Relaxed surfaces of TiCa2O4 (Pbca)

Miller indices refer to the conventional cell with roughly a = 5.4 Å, b = 5.5 Å, c = 11.9 Å. A slab's termination, or an adsorbate's site, needn't be the most stable one. Unless it was free, the lattice is the bulk crystal's, which may come from another functional.

A (010) slab (16 Ca, 32 O and 8 Ti atoms), relaxed in r2SCAN:
56
Lattice="5.4174 0 0 0 11.883 0 0 0 25.3725" pbc="T T F"
O 4.41 6.027 7.669
O 1.702 11.798 7.669
O 2.347 7.828 8.49
O 5.056 9.996 8.49
Ca 2.57 1.812 8.729
Ca 5.279 4.13 8.729
Ti 2.933 6.045 8.653
Ca 0.097 7.767 8.723
Ca 2.806 10.057 8.723
Ti 0.224 11.779 8.653
O 0.11 1.874 8.782
O 2.819 4.067 8.782
O 3.766 0.127 9.722
O 1.058 5.814 9.722
O 3.798 6.229 10.267
O 1.089 11.595 10.267
Ca 0.057 1.727 11.194
Ca 2.766 4.214 11.194
O 2.403 1.942 11.299
O 5.111 4 11.299
Ti 0.084 5.997 11.285
O 0.305 7.915 11.324
O 3.014 9.909 11.324
Ti 2.792 11.828 11.285
Ca 2.661 7.711 11.614
Ca 5.37 10.114 11.614
O 4.24 0.21 12.473
O 1.532 5.732 12.473
O 4.24 6.151 12.899
O 1.532 11.673 12.899
Ca 2.661 1.769 13.759
Ca 5.37 4.172 13.759
O 0.305 1.974 14.048
O 3.014 3.968 14.048
Ti 0.084 0.055 14.088
Ti 2.792 5.886 14.088
O 2.403 7.883 14.073
O 5.111 9.941 14.073
Ca 0.057 7.669 14.178
Ca 2.766 10.156 14.178
O 3.798 0.288 15.105
O 1.089 5.654 15.105
O 3.766 6.069 15.651
O 1.058 11.756 15.651
Ca 0.097 1.826 16.65
Ca 2.806 4.116 16.65
O 0.11 7.816 16.59
Ca 2.57 7.753 16.643
O 2.819 10.009 16.59
Ca 5.279 10.071 16.643
Ti 2.933 0.104 16.72
Ti 0.224 5.838 16.72
O 2.347 1.887 16.882
O 5.056 4.055 16.882
O 4.41 0.085 17.703
O 1.702 5.856 17.703

A (001) slab (8 Ca, 16 O and 4 Ti atoms), relaxed in r2SCAN:
28
Lattice="5.4174 0 0 0 5.3902 0 0 0 24.8471" pbc="T T F"
O 0.323 2.561 7.523
O 2.386 5.256 7.523
Ca 0.119 0.222 7.711
Ca 2.59 2.917 7.711
O 3.802 1.599 9.199
O 4.324 4.294 9.199
Ti 2.708 0.028 9.415
Ti 0.001 2.723 9.415
O 1.097 1.074 9.651
O 1.611 3.769 9.651
Ca 2.782 2.531 11.237
Ca 5.344 5.226 11.237
O 3.01 0.071 11.38
O 5.116 2.766 11.38
O 0.301 0.071 13.467
O 2.408 2.766 13.467
Ca 0.073 2.531 13.61
Ca 2.635 5.226 13.61
O 3.806 1.074 15.196
O 4.32 3.769 15.196
Ti 5.417 0.028 15.432
Ti 2.709 2.723 15.432
O 1.093 1.599 15.648
O 1.616 4.294 15.648
Ca 2.828 0.222 17.136
Ca 5.298 2.917 17.136
O 3.032 2.561 17.324
O 5.095 5.256 17.324

A (111) slab (24 Ca, 48 O and 12 Ti atoms), relaxed in r2SCAN with the first 32 atoms held:
84
Lattice="7.6422 0 0 3.8403 12.4822 0 0 0 25.8036" pbc="T T F"
O 2.174 3.11 11.018
O 7.312 9.353 11.015
O 5.392 3.523 11.148
O 4.094 9.763 11.151
Ca 7.542 5.048 11.475
Ca 3.626 5.019 11.565
Ca 5.859 11.222 11.684
Ca 9.585 11.193 11.773
O 5.84 0.964 12.052
O 4.051 7.171 12.159
O 1.594 0.835 12.455
O 9.514 8.86 12.548
O 7.447 7.042 12.562
O 7.594 3.03 12.681
Ti 1.863 2.732 12.902
Ti 5.684 2.732 12.902
Ti 3.783 8.973 12.902
Ti 7.604 8.973 12.902
O 3.773 2.434 13.123
O 7.761 10.905 13.242
O 2.131 4.629 13.349
O 5.693 9.087 13.255
O 3.515 10.775 13.644
O 5.527 4.5 13.751
Ca 5.622 6.753 14.03
Ca 9.349 6.724 14.12
Ca 7.741 0.445 14.239
Ca 3.825 0.416 14.328
O 5.976 1.941 14.656
O 3.471 8.183 14.653
O 1.551 2.354 14.785
O 7.896 8.594 14.788
O 1.792 4.726 7.522
O 7.746 10.97 7.537
Ca 5.903 12.208 8.235
Ca 3.524 6.038 8.32
Ca 7.758 5.96 8.294
Ca 9.334 12.251 8.461
O 1.835 1.867 8.708
O 7.75 8.113 8.741
O 5.634 9.991 8.949
O 5.661 1.896 9.045
Ti 1.884 3.643 8.999
O 3.817 3.916 9.031
O 3.626 8.177 8.983
Ti 7.59 9.927 9.015
O 3.832 11.952 9.214
O 5.708 5.749 9.314
Ti 5.633 3.691 9.361
O 7.568 3.817 9.419
Ti 3.799 9.992 9.368
O 9.513 10.192 9.542
O 1.82 5.751 10.04
O 7.412 11.977 10.003
Ca 5.653 7.868 10.343
Ca 7.723 1.594 10.472
Ca 9.39 7.945 10.454
Ca 3.82 1.594 10.672
Ca 7.547 3.87 15.132
Ca 3.644 3.87 15.332
Ca 5.817 10.001 15.35
Ca 9.555 10.078 15.461
O 7.796 5.969 15.8
O 5.746 12.195 15.763
O 5.694 7.754 16.262
O 3.799 1.647 16.384
Ti 5.735 1.773 16.443
Ti 3.766 7.954 16.436
O 9.5 12.197 16.489
O 3.733 5.994 16.59
O 7.55 1.548 16.773
Ti 1.841 1.821 16.804
O 5.706 3.568 16.758
Ti 7.618 8.019 16.788
O 3.94 9.769 16.82
O 9.574 7.955 16.854
O 1.89 3.597 17.095
O 7.457 9.833 17.063
Ca 5.874 5.695 17.343
Ca 4.042 11.908 17.483
Ca 7.449 11.986 17.509
Ca 9.304 5.739 17.569
O 1.934 0.738 18.281
O 7.462 6.977 18.267
